Relaxed surfaces of ReCo3Ag4Te16 (P-1)

Miller indices refer to the conventional cell with roughly a = 6.7 Å, b = 9.3 Å, c = 9.3 Å, alpha = 89.9°, beta = 89.0°, gamma = 89.0°. A slab's termination, or an adsorbate's site, needn't be the most stable one. Unless it was free, the lattice is the bulk crystal's, which may come from another functional.

A (01-1) slab (8 Ag, 6 Co, 2 Re and 32 Te atoms), relaxed in RPBE with the first 24 atoms held:
48
Lattice="6.8952 0 0 -0.4905 13.4119 0 0 0 26.5107" pbc="T T F"
Te 6.013 5.717 10.608
Te 5.773 12.455 10.678
Te 2.278 4.07 10.879
Te 2.046 10.759 10.866
Co -0.122 3.346 11.577
Ag 3.2 6.726 11.552
Co -0.368 10.052 11.577
Ag 2.96 13.378 11.602
Te 4.372 2.622 12.275
Te 4.114 9.345 12.288
Te 0.638 0.975 12.546
Te 0.387 7.649 12.477
Te 0.542 4.263 13.997
Te 0.263 11.026 13.965
Te 4.193 5.969 14.173
Te 3.993 12.67 14.227
Ag 3.337 3.332 14.92
Re -0.245 6.692 14.93
Ag 3.068 10.052 14.939
Co -0.49 13.398 14.93
Te 2.412 0.714 15.632
Te 2.213 7.416 15.686
Te 6.142 2.358 15.894
Te 5.864 9.121 15.862
Te 4.141 12.698 7.193
Te 0.542 4.418 7.318
Te 4.474 5.984 7.279
Te 0.356 10.982 7.328
Ag 3.288 3.557 8.149
Ag 3.07 10.179 8.155
Co -0.175 6.614 8.415
Re -0.471 13.341 8.373
Te 2.531 0.798 8.57
Te 2.275 7.421 8.606
Te 6.146 2.436 9.069
Te 5.939 9.071 9.081
Te 6.123 5.731 17.444
Te 5.834 12.433 17.401
Te 2.437 4.059 17.899
Te 2.184 10.786 17.893
Co -0.02 3.227 18.091
Co -0.243 9.991 18.061
Ag 3.438 0.151 18.339
Ag 3.25 6.821 18.372
Te 0.668 1 19.162
Te 4.637 2.591 19.21
Te 0.48 7.81 19.183
Te 4.403 9.301 19.199

A (01-1) slab (8 Ag, 6 Co, 2 Re and 32 Te atoms), relaxed in RPBE with the first 24 atoms held:
48
Lattice="6.8952 0 0 -0.4905 13.4119 0 0 0 26.5107" pbc="T T F"
Te 4.141 12.698 5.943
Te 4.474 5.984 6.029
Te 0.542 4.418 6.068
Te 0.356 10.982 6.078
Ag 3.288 3.557 6.899
Ag 3.07 10.179 6.905
Re -0.471 13.341 7.123
Co -0.175 6.614 7.165
Te 2.531 0.798 7.32
Te 2.275 7.421 7.356
Te 6.146 2.436 7.819
Te 5.939 9.071 7.831
Te 6.013 5.717 9.358
Te 5.773 12.455 9.428
Te 2.278 4.07 9.629
Te 2.046 10.759 9.616
Co -0.122 3.346 10.327
Ag 3.2 6.726 10.302
Co -0.368 10.052 10.327
Ag 2.96 13.378 10.352
Te 4.372 2.622 11.025
Te 4.114 9.345 11.038
Te 0.387 7.649 11.227
Te 0.638 0.975 11.296
Te 0.539 4.263 12.741
Te 0.291 11.023 12.716
Te 4.151 5.946 12.95
Te 3.98 12.649 13.017
Re 6.613 6.689 13.675
Co -0.489 13.391 13.674
Ag 3.261 3.352 13.828
Ag 2.985 10.093 13.865
Te 2.405 0.691 14.396
Te 2.194 7.404 14.444
Te 5.841 9.107 14.537
Te 6.12 2.351 14.555
Te 5.811 12.41 16.129
Te 6.094 5.708 16.176
Te 2.402 4.043 16.674
Te 2.148 10.772 16.7
Co -0.056 3.203 16.784
Co -0.282 9.965 16.769
Ag 3.421 0.128 17.094
Ag 3.23 6.797 17.116
Te 0.633 0.989 17.887
Te 4.637 2.55 17.943
Te 0.444 7.793 17.913
Te 4.404 9.257 17.94

A (01-1) slab (8 Ag, 6 Co, 2 Re and 32 Te atoms), relaxed in RPBE with the first 24 atoms held:
48
Lattice="6.8952 0 0 -0.4905 13.4119 0 0 0 26.5107" pbc="T T F"
Te 0.668 1 6.099
Te 4.637 2.591 6.051
Te 0.48 7.81 6.077
Te 4.403 9.301 6.062
Ag 3.438 0.151 6.922
Ag 3.25 6.821 6.889
Co -0.02 3.227 7.17
Co -0.243 9.991 7.2
Te 2.437 4.059 7.362
Te 2.184 10.786 7.367
Te 6.123 5.731 7.817
Te 5.834 12.433 7.86
Te 6.142 2.358 9.366
Te 5.864 9.121 9.398
Te 2.412 0.714 9.629
Te 2.213 7.416 9.574
Ag 3.337 3.332 10.341
Re -0.245 6.692 10.331
Ag 3.068 10.052 10.321
Co -0.49 13.398 10.331
Te 3.993 12.67 11.034
Te 4.193 5.969 11.088
Te 0.542 4.263 11.264
Te 0.263 11.026 11.296
Te 0.643 0.983 12.708
Te 0.419 7.644 12.784
Te 4.369 2.591 12.999
Te 4.134 9.317 12.992
Co -0.118 3.345 13.671
Co -0.35 10.036 13.707
Ag 3.346 0.007 13.756
Ag 3.154 6.741 13.856
Te 2.291 4.037 14.376
Te 2.084 10.747 14.404
Te 6.009 5.696 14.557
Te 5.776 12.411 14.578
Te 6.145 2.4 16.178
Te 5.942 9.035 16.165
Te 2.518 0.772 16.726
Te 2.265 7.397 16.68
Co -0.184 6.572 16.79
Re -0.483 13.298 16.885
Ag 3.295 3.522 17.101
Ag 3.054 10.157 17.116
Te 0.535 4.39 17.909
Te 0.339 10.943 17.943
Te 4.494 5.938 17.955
Te 4.14 12.662 18.081

A (01-1) slab with H added as an adsorbate (8 Ag, 6 Co, 1 H, 2 Re and 32 Te atoms), relaxed in RPBE with the first 24 atoms held:
49
Lattice="6.8952 0 0 -0.4905 13.4119 0 0 0 26.5107" pbc="T T F"
Te 0.668 1 6.099
Te 4.637 2.591 6.051
Te 0.48 7.81 6.077
Te 4.403 9.301 6.062
Ag 3.438 0.151 6.922
Ag 3.25 6.821 6.889
Co -0.02 3.227 7.17
Co -0.243 9.991 7.2
Te 2.437 4.059 7.362
Te 2.184 10.786 7.367
Te 6.123 5.731 7.817
Te 5.834 12.433 7.86
Te 6.142 2.358 9.366
Te 5.864 9.121 9.398
Te 2.412 0.714 9.629
Te 2.213 7.416 9.574
Ag 3.337 3.332 10.341
Re -0.245 6.692 10.331
Ag 3.068 10.052 10.321
Co -0.49 13.398 10.331
Te 3.993 12.67 11.034
Te 4.193 5.969 11.088
Te 0.542 4.263 11.264
Te 0.263 11.026 11.296
Te 0.643 0.951 12.727
Te 0.421 7.65 12.78
Te 4.397 2.618 12.99
Te 4.117 9.322 12.992
Co -0.095 3.348 13.679
Co -0.357 10.035 13.679
Ag 3.475 0.004 13.77
Ag 3.168 6.742 13.847
Te 2.318 4.045 14.375
Te 2.057 10.765 14.385
Te 6.034 5.704 14.564
Te 5.793 12.433 14.555
Te 6.265 2.42 16.227
Te 6.016 9.069 16.155
Te 2.667 0.753 16.602
Te 2.322 7.438 16.668
Co -0.125 6.591 16.781
Re -0.309 13.355 16.978
Ag 3.406 3.516 17.083
Ag 3.199 10.193 17.07
Te 0.632 4.426 17.9
Te 4.548 5.968 17.937
Te 0.46 11.005 17.929
Te 4.178 12.691 18.054
H 0.25 0.6 18.532

A (01-1) slab with H added as an adsorbate (8 Ag, 6 Co, 1 H, 2 Re and 32 Te atoms), relaxed in RPBE with the first 24 atoms held:
49
Lattice="6.8952 0 0 -0.4905 13.4119 0 0 0 26.5107" pbc="T T F"
Te 0.668 1 6.099
Te 4.637 2.591 6.051
Te 0.48 7.81 6.077
Te 4.403 9.301 6.062
Ag 3.438 0.151 6.922
Ag 3.25 6.821 6.889
Co -0.02 3.227 7.17
Co -0.243 9.991 7.2
Te 2.437 4.059 7.362
Te 2.184 10.786 7.367
Te 6.123 5.731 7.817
Te 5.834 12.433 7.86
Te 6.142 2.358 9.366
Te 5.864 9.121 9.398
Te 2.412 0.714 9.629
Te 2.213 7.416 9.574
Ag 3.337 3.332 10.341
Re -0.245 6.692 10.331
Ag 3.068 10.052 10.321
Co -0.49 13.398 10.331
Te 3.993 12.67 11.034
Te 4.193 5.969 11.088
Te 0.542 4.263 11.264
Te 0.263 11.026 11.296
Te 0.653 0.979 12.709
Te 0.424 7.637 12.789
Te 4.376 2.582 13
Te 4.146 9.328 12.988
Co -0.104 3.336 13.665
Co -0.346 10.043 13.708
Ag 3.361 0.001 13.755
Ag 3.231 6.723 13.842
Te 2.294 4.036 14.37
Te 2.092 10.749 14.407
Te 6.05 5.715 14.558
Te 5.784 12.423 14.583
Te 6.172 2.428 16.167
Te 5.962 9.056 16.192
Te 2.306 7.403 16.559
Te 2.525 0.79 16.706
Co -0.161 6.623 16.894
Re -0.474 13.314 16.888
Ag 3.277 3.533 17.107
Ag 3.08 10.144 17.122
Te 0.51 4.379 17.936
Te 0.366 10.962 17.932
Te 4.42 5.958 17.959
Te 4.142 12.683 18.068
H 0.007 7.182 18.26

A (01-1) slab with Cl added as an adsorbate (8 Ag, 1 Cl, 6 Co, 2 Re and 32 Te atoms), relaxed in RPBE with the first 24 atoms held:
49
Lattice="6.8952 0 0 -0.4905 13.4119 0 0 0 26.5107" pbc="T T F"
Te 0.668 1 6.099
Te 4.637 2.591 6.051
Te 0.48 7.81 6.077
Te 4.403 9.301 6.062
Ag 3.438 0.151 6.922
Ag 3.25 6.821 6.889
Co -0.02 3.227 7.17
Co -0.243 9.991 7.2
Te 2.437 4.059 7.362
Te 2.184 10.786 7.367
Te 6.123 5.731 7.817
Te 5.834 12.433 7.86
Te 6.142 2.358 9.366
Te 5.864 9.121 9.398
Te 2.412 0.714 9.629
Te 2.213 7.416 9.574
Ag 3.337 3.332 10.341
Re -0.245 6.692 10.331
Ag 3.068 10.052 10.321
Co -0.49 13.398 10.331
Te 3.993 12.67 11.034
Te 4.193 5.969 11.088
Te 0.542 4.263 11.264
Te 0.263 11.026 11.296
Te 0.654 0.958 12.727
Te 0.429 7.653 12.777
Te 4.406 2.624 12.97
Te 4.149 9.317 12.982
Co -0.094 3.349 13.682
Co -0.335 10.05 13.695
Ag 2.973 13.404 13.717
Ag 3.178 6.746 13.847
Te 2.324 4.044 14.363
Te 2.079 10.747 14.374
Te 6.04 5.709 14.564
Te 5.832 12.463 14.639
Te 6.249 2.432 16.211
Te 6 9.085 16.157
Te 2.665 0.706 16.442
Te 2.332 7.412 16.666
Co -0.119 6.593 16.778
Ag 3.427 3.468 17.046
Re -0.357 13.366 16.999
Ag 3.123 10.167 17.077
Te 0.639 4.427 17.899
Te 4.553 5.939 17.923
Te 0.391 10.921 17.944
Te 4.094 12.681 17.991
Cl 0.521 0.813 19.259

A (01-1) slab with Cl added as an adsorbate (8 Ag, 1 Cl, 6 Co, 2 Re and 32 Te atoms), relaxed in RPBE with the first 24 atoms held:
49
Lattice="6.8952 0 0 -0.4905 13.4119 0 0 0 26.5107" pbc="T T F"
Te 0.668 1 6.099
Te 4.637 2.591 6.051
Te 0.48 7.81 6.077
Te 4.403 9.301 6.062
Ag 3.438 0.151 6.922
Ag 3.25 6.821 6.889
Co -0.02 3.227 7.17
Co -0.243 9.991 7.2
Te 2.437 4.059 7.362
Te 2.184 10.786 7.367
Te 6.123 5.731 7.817
Te 5.834 12.433 7.86
Te 6.142 2.358 9.366
Te 5.864 9.121 9.398
Te 2.412 0.714 9.629
Te 2.213 7.416 9.574
Ag 3.337 3.332 10.341
Re -0.245 6.692 10.331
Ag 3.068 10.052 10.321
Co -0.49 13.398 10.331
Te 3.993 12.67 11.034
Te 4.193 5.969 11.088
Te 0.542 4.263 11.264
Te 0.263 11.026 11.296
Te 0.663 0.983 12.703
Te 0.427 7.639 12.791
Te 4.404 2.585 12.988
Te 4.15 9.333 12.968
Co -0.083 3.347 13.675
Co -0.348 10.043 13.702
Ag 3.373 0.012 13.757
Ag 3.233 6.714 13.769
Te 2.318 4.029 14.361
Te 2.097 10.752 14.39
Te 6.071 5.725 14.628
Te 5.788 12.42 14.574
Te 6.197 2.404 16.154
Te 5.983 9.082 16.166
Te 2.35 7.367 16.432
Te 2.552 0.766 16.691
Co -0.128 6.611 16.921
Re -0.449 13.283 16.881
Ag 3.257 3.493 17.099
Ag 3.146 10.107 17.069
Te 0.506 4.305 17.933
Te 4.37 5.922 17.887
Te 0.427 10.953 17.902
Te 4.166 12.661 18.053
Cl 0.251 7.331 19.085
